Relaxed structures from a DFT study of an O vacancy holding one H in amorphous In-Zn oxide (In:Zn = 1:5)

They can include metastable forms and reference structures, such as a clean host or a free molecule. Learned potentials proposed many of the starting structures, and made any amorphous part.

A periodic cell (HIn12O77Zn60, charge +1), relaxed in r2SCAN:
150
Lattice="12.2385 0 0 0 12.2385 0 0 0 12.2385" pbc="T T T"
Zn 6.106 9.829 0.01
O 11.353 3.056 0.148
Zn 7.396 3.458 0.134
Zn 6.08 6.457 0.115
O 9.345 10.12 0.075
O 2.082 1.692 0.276
Zn 6.023 0.093 0.419
Zn 0.999 6.814 0.351
O 12.004 8.587 0.455
Zn 1.235 0.001 0.712
In 10.303 1.337 0.737
O 6.448 1.936 0.731
Zn 0.944 3.2 0.737
O 1.837 4.971 0.741
Zn 4.125 2.079 0.773
O 11.512 11.928 1.118
O 4.423 0.206 1.546
Zn 3.698 10.583 1.601
O 10.994 5.788 1.723
O 6.791 10.787 1.722
Zn 0.975 9.32 1.848
O 7.995 4.112 1.949
Zn 10.82 7.855 1.865
Zn 8.681 10.187 1.904
O 1.876 7.555 1.995
O 8.897 8.165 1.986
O 5.987 6.234 2.112
In 3.992 7.149 2.056
H 8.461 3.284 2.236
O 1.888 10.982 2.209
Zn 7.305 1.374 2.312
O 9.165 1.68 2.439
O 4.437 3.166 2.434
Zn 2.795 4.21 2.512
O 1.075 3.275 2.741
Zn 9.38 5.244 2.745
O 4.369 9.056 2.826
Zn 6.039 4.348 2.86
Zn 7.457 7.237 2.916
Zn 11.932 4.556 3.031
O 11.61 9.345 3.047
Zn 11.148 11.281 2.957
Zn 4.439 1.217 3.271
O 3.433 5.747 3.612
In 6.004 10.37 3.631
O 9.237 10.813 3.697
Zn 1.632 6.692 3.757
O 6.404 0.941 3.915
O 11.573 0.691 4.006
Zn 0.934 1.802 3.984
O 10.303 4.008 4.038
Zn 10.15 2.118 4.135
O 2.789 1.08 4.231
O 8.708 6.317 4.223
O 7.041 8.633 4.187
Zn 2.214 11.485 4.165
O 0.242 5.672 4.59
O 4.224 10.972 4.649
Zn 3.546 9.129 4.701
Zn 8.154 12.223 4.725
Zn 6.367 2.696 4.821
Zn 0.169 9.04 4.772
O 1.905 8.166 5.02
In 9.117 9.065 5.033
Zn 10.587 5.978 5.168
Zn 4.412 5.053 5.292
O 0.706 10.857 5.288
In 7.795 4.854 5.55
O 10.902 7.952 5.515
O 6.925 11.02 5.576
O 9.456 1.044 5.681
O 4.674 3.145 5.691
O 1.114 2.568 5.768
Zn 6.254 7.837 5.826
Zn 3.02 2.25 5.853
Zn 0.978 4.495 5.943
In 11.17 12.019 5.971
O 6.033 5.929 6.18
O 4.333 8.225 6.309
Zn 5.135 11.619 6.296
O 7.478 2.931 6.513
O 2.814 5.165 6.474
Zn 2.634 7.093 6.549
O 9.486 5.429 6.746
O 7.93 8.402 6.711
O 9.879 10.448 6.669
Zn 11.899 7.878 7.191
Zn 1.271 10.857 7.206
O 3.152 10.992 7.306
O 5.16 0.946 7.428
Zn 8.685 1.61 7.42
In 7.821 10.46 7.503
O 0.112 0.248 7.646
Zn 5.814 2.796 7.555
O 0.037 4.162 7.633
Zn 0.601 2.19 7.738
Zn 8.945 7.083 7.742
O 1.271 7.043 7.917
Zn 10.347 4.301 8.041
Zn 3.343 0.474 8.105
O 2.632 2.258 8.106
Zn 3.251 4.173 8.097
In 4.22 9.31 8.125
O 0.234 9.561 8.132
O 5.801 10.614 8.147
Zn 5.839 6.108 8.22
O 5.109 4.362 8.526
O 8.075 0.074 8.569
O 10.554 7.686 8.621
Zn 10.507 9.727 8.591
O 9.836 2.576 8.716
O 7.63 6.421 9.002
In 0.741 5.422 9.187
O 5.202 7.747 9.237
In 5.955 0.206 9.328
Zn 1.178 8.488 9.445
O 8.421 9.55 9.358
O 6.587 2.214 9.596
Zn 7.076 8.219 9.742
Zn 0.007 12.17 9.71
O 2.912 9.222 9.762
O 0.438 1.847 9.857
O 2.38 4.42 9.879
O 11.1 4.906 10.008
O 3.764 0.327 10.061
Zn 8.445 2.23 10.09
O 10.812 10.947 10.089
Zn 11.118 2.914 10.32
Zn 5.523 3.664 10.302
In 2.478 2.138 10.403
Zn 10.911 6.989 10.375
Zn 8.243 5.417 10.476
In 8.755 11.284 10.583
O 0.66 7.025 10.658
Zn 2.965 10.923 10.835
Zn 4.061 8.138 10.914
O 6.614 11.411 11.096
O 1.095 11.268 11.226
O 9.165 0.937 11.35
O 8.96 3.786 11.277
O 4.057 3.183 11.437
O 6.519 4.911 11.406
Zn 3.212 4.982 11.588
O 9.48 6.595 11.564
O 6.854 8.143 11.75
Zn 11.435 10.319 11.898
O 4.156 9.834 12.097
Zn 10.411 4.87 12.211
O 4.069 6.683 12.175
Zn 8.787 8.242 12.216

A periodic cell (HIn12O77Zn60, charge +1), relaxed in HSE06:
150
Lattice="12.2385 0 0 0 12.2385 0 0 0 12.2385" pbc="T T T"
Zn 6.107 9.831 0.003
O 11.348 3.038 0.139
Zn 7.401 3.465 0.132
Zn 6.064 6.454 0.113
O 9.329 10.118 0.075
O 2.075 1.694 0.262
Zn 1.003 6.814 0.349
Zn 6.037 0.094 0.432
O 11.999 8.586 0.45
In 10.295 1.334 0.726
O 6.458 1.933 0.726
Zn 0.935 3.195 0.74
O 1.835 4.965 0.738
Zn 1.231 12.236 0.7
Zn 4.12 2.081 0.763
O 11.505 11.942 1.119
O 4.425 0.209 1.542
Zn 3.711 10.581 1.604
O 10.99 5.776 1.72
O 6.772 10.768 1.736
Zn 0.974 9.31 1.843
O 8.012 4.1 1.938
Zn 10.816 7.851 1.858
Zn 8.662 10.165 1.91
O 1.882 7.55 1.993
O 8.892 8.152 1.974
O 5.982 6.249 2.107
In 3.989 7.146 2.054
H 8.482 3.277 2.218
O 1.894 10.974 2.197
Zn 7.301 1.425 2.327
O 9.171 1.683 2.424
O 4.439 3.162 2.426
Zn 2.798 4.207 2.507
O 1.074 3.278 2.739
Zn 9.389 5.219 2.755
O 4.373 9.038 2.83
Zn 6.043 4.366 2.864
Zn 7.46 7.24 2.931
Zn 11.935 4.56 3.044
O 11.615 9.346 3.037
Zn 11.155 11.285 2.958
Zn 4.436 1.221 3.261
O 3.436 5.747 3.603
In 6 10.352 3.639
O 9.239 10.801 3.698
Zn 1.644 6.694 3.765
O 6.411 0.946 3.919
O 11.581 0.688 4.02
Zn 0.94 1.815 3.994
O 10.316 3.997 4.042
Zn 10.148 2.108 4.128
O 2.791 1.074 4.237
O 8.702 6.296 4.216
O 7.052 8.639 4.199
Zn 2.211 11.485 4.15
O 0.237 5.685 4.595
O 4.231 10.957 4.643
Zn 3.555 9.112 4.707
Zn 8.155 12.214 4.723
Zn 6.359 2.688 4.844
Zn 0.16 9.045 4.764
O 1.9 8.171 5.022
In 9.113 9.097 5.059
Zn 10.571 5.992 5.164
Zn 4.417 5.053 5.312
O 0.699 10.86 5.282
In 7.782 4.857 5.544
O 10.885 7.973 5.517
O 6.928 11.012 5.576
O 9.459 1.035 5.678
O 4.667 3.146 5.705
O 1.12 2.585 5.769
Zn 6.261 7.845 5.841
Zn 3.02 2.242 5.856
Zn 0.98 4.509 5.952
In 11.171 12.025 5.973
O 6.044 5.939 6.188
O 4.332 8.231 6.327
Zn 5.139 11.612 6.296
O 7.481 2.944 6.519
O 2.817 5.177 6.482
Zn 2.622 7.101 6.556
O 9.473 5.429 6.74
O 7.935 8.424 6.719
O 9.873 10.47 6.669
Zn 11.882 7.886 7.202
Zn 1.268 10.854 7.191
O 3.15 10.988 7.313
O 5.171 0.937 7.434
Zn 8.691 1.616 7.411
In 7.818 10.474 7.512
O 0.11 0.247 7.634
Zn 5.82 2.792 7.563
O 0.042 4.167 7.64
Zn 0.616 2.189 7.737
Zn 8.94 7.082 7.738
O 1.252 7.036 7.916
Zn 10.353 4.3 8.028
Zn 3.366 0.465 8.123
O 2.64 2.248 8.106
Zn 3.254 4.165 8.1
In 4.227 9.32 8.128
O 0.233 9.563 8.132
Zn 5.845 6.103 8.231
O 5.803 10.618 8.152
O 5.109 4.359 8.531
O 8.073 0.077 8.568
O 10.54 7.701 8.625
Zn 10.504 9.739 8.594
O 9.838 2.579 8.71
O 7.632 6.426 9.005
In 0.742 5.423 9.188
O 5.2 7.757 9.229
In 5.968 0.206 9.33
Zn 1.187 8.482 9.434
O 8.411 9.568 9.356
O 6.59 2.203 9.603
Zn 7.076 8.221 9.734
Zn 0.005 12.166 9.707
O 2.919 9.218 9.751
O 0.448 1.844 9.851
O 2.369 4.421 9.87
O 11.11 4.909 10.004
O 3.768 0.329 10.07
Zn 8.455 2.221 10.086
O 10.803 10.953 10.096
Zn 11.129 2.918 10.308
Zn 5.526 3.653 10.302
In 2.477 2.131 10.398
Zn 10.916 6.985 10.367
Zn 8.238 5.428 10.492
In 8.752 11.281 10.59
O 0.663 7.021 10.653
Zn 2.965 10.916 10.83
Zn 4.071 8.142 10.911
O 6.615 11.417 11.099
O 1.097 11.268 11.219
O 9.166 0.926 11.35
O 8.958 3.782 11.265
O 4.045 3.177 11.42
O 6.516 4.91 11.405
Zn 3.198 4.974 11.584
O 9.488 6.599 11.558
O 6.842 8.14 11.739
Zn 11.419 10.323 11.905
O 4.158 9.834 12.095
Zn 10.407 4.861 12.202
O 4.058 6.685 12.178
Zn 8.769 8.235 12.215

A periodic cell (HIn12O77Zn60, charge +1), relaxed in r2SCAN:
150
Lattice="12.2385 0 0 0 12.2385 0 0 0 12.2385" pbc="T T T"
Zn 6.045 6.595 0.036
O 9.387 10.157 0.036
O 2.105 1.683 0.226
O 11.311 2.983 0.154
Zn 7.439 3.607 0.27
Zn 0.986 6.837 0.304
O 12 8.565 0.428
Zn 1.229 0.014 0.673
Zn 6.358 0.172 0.655
Zn 4.229 2.038 0.697
Zn 0.918 3.149 0.691
O 1.761 4.968 0.682
In 10.235 1.286 0.817
O 6.485 2.04 0.793
O 11.53 11.905 1.084
O 4.511 0.229 1.514
Zn 3.725 10.663 1.549
O 10.87 5.73 1.701
O 6.83 10.747 1.697
Zn 10.804 7.8 1.839
Zn 0.978 9.334 1.81
O 8.905 8.213 1.895
Zn 8.727 10.21 1.869
O 5.946 6.428 2.036
In 3.961 7.26 2.007
O 1.859 7.557 1.962
O 7.659 4.095 2.193
O 1.9 11 2.169
O 4.377 3.225 2.371
Zn 2.723 4.254 2.429
Zn 7.431 2.132 2.542
Zn 5.773 4.524 2.498
O 9.179 1.311 2.609
O 1.054 3.268 2.688
Zn 9.248 5.04 2.723
Zn 7.488 7.318 2.837
O 4.355 9.143 2.791
Zn 11.193 11.242 2.915
Zn 11.903 4.556 2.95
O 11.641 9.297 3.019
Zn 4.49 1.285 3.191
O 3.476 5.75 3.527
In 6.03 10.448 3.609
Zn 1.648 6.666 3.717
O 9.319 10.726 3.68
O 6.443 1.01 3.806
Zn 0.982 1.808 3.941
O 11.67 0.639 3.975
O 10.329 3.963 3.992
Zn 10.249 2.08 4.124
O 8.821 6.465 4.112
Zn 2.257 11.525 4.114
O 2.852 1.122 4.189
O 7.027 8.681 4.153
Zn 8.299 0.004 4.501
O 0.256 5.642 4.524
O 4.247 10.991 4.646
Zn 0.21 9.006 4.737
Zn 3.543 9.155 4.653
O 1.944 8.13 4.972
In 9.161 8.974 4.971
Zn 10.598 5.94 5.119
Zn 4.43 5.054 5.233
In 7.719 5.034 5.315
O 0.798 10.814 5.259
Zn 6.043 1.765 5.497
O 10.96 7.916 5.493
O 6.988 11.162 5.535
O 9.565 0.995 5.688
O 1.128 2.576 5.734
O 4.73 3.171 5.665
Zn 3.032 2.344 5.795
Zn 6.227 7.909 5.777
Zn 0.962 4.505 5.916
In 11.251 11.939 5.911
O 5.953 6.02 6.145
H 7.974 3.054 6.222
O 4.32 8.294 6.295
Zn 5.128 11.477 6.336
O 2.827 5.152 6.417
Zn 2.668 7.089 6.516
O 9.922 10.412 6.645
O 9.47 5.4 6.695
O 7.939 8.394 6.661
O 7.485 2.401 6.753
Zn 11.934 7.843 7.16
Zn 1.324 10.841 7.187
O 5.244 0.983 7.309
O 3.202 11.03 7.3
In 7.864 10.451 7.435
Zn 9.003 1.323 7.546
O 0.154 0.235 7.606
O 0.022 4.151 7.607
Zn 0.634 2.183 7.703
Zn 8.957 7.053 7.692
Zn 5.881 2.861 7.806
O 1.308 7.013 7.891
Zn 3.394 0.534 8.031
Zn 10.332 4.289 8.016
O 2.68 2.296 8.07
Zn 3.274 4.218 8.067
In 4.226 9.316 8.127
O 0.266 9.542 8.079
O 5.828 10.629 8.123
Zn 5.845 6.163 8.165
Zn 10.529 9.702 8.549
O 8.099 -0.001 8.632
O 5.121 4.427 8.588
O 10.574 7.657 8.575
O 9.842 2.578 8.774
O 7.63 6.427 8.966
In 0.727 5.405 9.165
O 5.206 7.769 9.226
O 8.451 9.543 9.308
In 5.981 0.188 9.369
Zn 1.188 8.475 9.404
O 6.561 2.224 9.65
Zn 7.096 8.24 9.69
O 2.9 9.25 9.73
Zn 0.044 12.155 9.671
O 0.476 1.84 9.804
O 2.386 4.426 9.841
O 3.811 0.346 9.984
O 11.119 4.865 10.044
O 10.845 10.935 10.037
Zn 8.427 2.283 10.168
Zn 11.143 2.849 10.343
Zn 10.918 6.997 10.342
In 2.502 2.156 10.369
Zn 5.546 3.727 10.391
Zn 8.227 5.468 10.477
O 0.663 7.026 10.611
In 8.793 11.288 10.555
Zn 2.983 10.959 10.798
Zn 4.038 8.17 10.888
O 1.117 11.275 11.186
O 6.677 11.506 11.158
O 9.231 0.956 11.324
O 8.922 3.842 11.318
O 4.044 3.217 11.437
O 6.519 4.991 11.451
O 9.481 6.636 11.513
Zn 3.168 5.007 11.562
O 6.858 8.236 11.683
Zn 11.453 10.316 11.863
O 4.018 6.71 12.136
Zn 8.795 8.292 12.147
O 4.146 9.856 12.054
Zn 10.44 4.872 12.161
Zn 6.089 9.919 12.19

A periodic cell (HIn12O77Zn60, charge +1), relaxed in HSE06:
150
Lattice="12.2385 0 0 0 12.2385 0 0 0 12.2385" pbc="T T T"
Zn 6.034 6.549 0.03
O 9.365 10.162 0.033
O 11.34 2.994 0.115
O 2.101 1.673 0.246
Zn 7.415 3.572 0.172
Zn 0.987 6.827 0.312
O 12.005 8.56 0.431
Zn 6.313 0.131 0.652
In 10.289 1.288 0.737
Zn 4.229 2.035 0.737
O 6.485 2.001 0.74
Zn 0.931 3.156 0.708
O 1.789 4.964 0.707
Zn 1.237 12.231 0.677
O 11.538 11.907 1.088
O 4.529 0.227 1.589
Zn 3.745 10.65 1.579
O 10.908 5.716 1.67
O 6.798 10.71 1.728
Zn 10.799 7.802 1.823
Zn 0.969 9.323 1.824
O 8.904 8.207 1.874
Zn 8.711 10.203 1.872
O 5.942 6.406 2.032
In 3.954 7.224 2.012
O 1.862 7.549 1.975
O 7.708 4.084 2.057
O 1.915 10.98 2.175
Zn 7.509 2.097 2.409
O 4.42 3.217 2.402
O 9.258 1.337 2.505
Zn 2.756 4.232 2.459
Zn 5.849 4.494 2.499
Zn 9.288 4.978 2.642
O 1.07 3.268 2.706
Zn 7.507 7.294 2.814
O 4.345 9.088 2.823
Zn 11.169 11.283 2.925
Zn 11.918 4.556 2.964
O 11.616 9.322 3.01
Zn 4.585 1.26 3.287
O 3.467 5.75 3.556
In 6.014 10.32 3.62
Zn 1.654 6.677 3.741
O 9.283 10.771 3.681
O 6.551 1.219 3.892
O 11.676 0.662 4.01
Zn 1.012 1.821 3.977
O 10.331 3.949 3.975
O 8.815 6.364 4.035
Zn 10.226 2.063 4.091
Zn 2.254 11.524 4.114
O 2.886 1.104 4.212
O 7.067 8.618 4.165
Zn 8.188 0.042 4.536
O 0.246 5.65 4.54
O 4.272 10.976 4.643
Zn 0.175 9.026 4.725
Zn 3.531 9.15 4.697
Zn 6.514 2.79 5.004
O 1.909 8.147 4.997
In 9.146 9.079 5.01
Zn 10.57 5.954 5.074
In 7.736 5.023 5.229
O 0.758 10.83 5.247
Zn 4.414 5.074 5.292
O 10.902 7.932 5.479
O 6.972 11.082 5.505
O 9.509 1 5.666
O 4.754 3.177 5.727
Zn 3.097 2.251 5.838
O 1.194 2.583 5.755
Zn 6.24 7.892 5.809
Zn 0.988 4.499 5.914
In 11.216 11.974 5.918
O 6.013 5.996 6.136
O 4.321 8.259 6.302
Zn 5.188 11.615 6.281
O 2.824 5.17 6.457
Zn 2.637 7.101 6.536
O 9.392 5.344 6.644
O 9.898 10.444 6.644
O 7.946 8.412 6.666
O 7.519 2.705 6.88
H 7.981 3.502 7.162
Zn 11.903 7.843 7.151
Zn 1.278 10.824 7.168
O 3.155 10.979 7.296
O 5.172 0.896 7.46
Zn 8.907 1.356 7.494
In 7.836 10.451 7.457
O 0.126 0.233 7.597
O 0.039 4.156 7.601
Zn 0.661 2.172 7.704
Zn 5.7 2.733 7.677
Zn 8.933 7.027 7.658
O 1.268 7.004 7.892
Zn 10.366 4.291 7.981
Zn 3.356 0.442 8.116
O 2.687 2.251 8.092
Zn 3.246 4.19 8.095
In 4.232 9.328 8.108
O 0.235 9.523 8.08
O 5.832 10.604 8.137
Zn 5.842 6.104 8.178
O 5.104 4.371 8.549
O 10.54 7.634 8.545
Zn 10.504 9.688 8.551
O 8.089 12.235 8.609
O 9.824 2.588 8.717
O 7.628 6.412 8.946
In 0.73 5.401 9.169
O 5.197 7.753 9.194
O 8.441 9.542 9.312
In 5.964 0.172 9.384
Zn 1.191 8.463 9.393
O 6.553 2.177 9.664
Zn 7.082 8.222 9.666
O 2.912 9.22 9.72
Zn 0.02 12.146 9.675
O 0.476 1.825 9.807
O 2.361 4.408 9.858
O 11.112 4.87 9.995
O 10.833 10.912 10.04
O 3.77 0.31 10.056
Zn 8.419 2.259 10.117
Zn 11.127 2.848 10.297
Zn 5.527 3.669 10.337
Zn 10.909 6.981 10.309
In 2.495 2.12 10.396
Zn 8.223 5.469 10.473
In 8.79 11.286 10.546
O 0.649 7.014 10.611
Zn 2.959 10.906 10.821
Zn 4.059 8.149 10.873
O 1.097 11.254 11.195
O 6.68 11.482 11.161
O 9.288 0.95 11.259
O 8.932 3.824 11.267
O 4.038 3.189 11.437
O 6.497 4.971 11.387
O 9.483 6.635 11.499
Zn 3.174 4.978 11.573
O 6.842 8.2 11.665
Zn 11.444 10.312 11.87
Zn 10.438 4.858 12.127
O 4.016 6.701 12.143
Zn 8.778 8.291 12.131
O 4.146 9.832 12.08
Zn 6.092 9.888 12.182
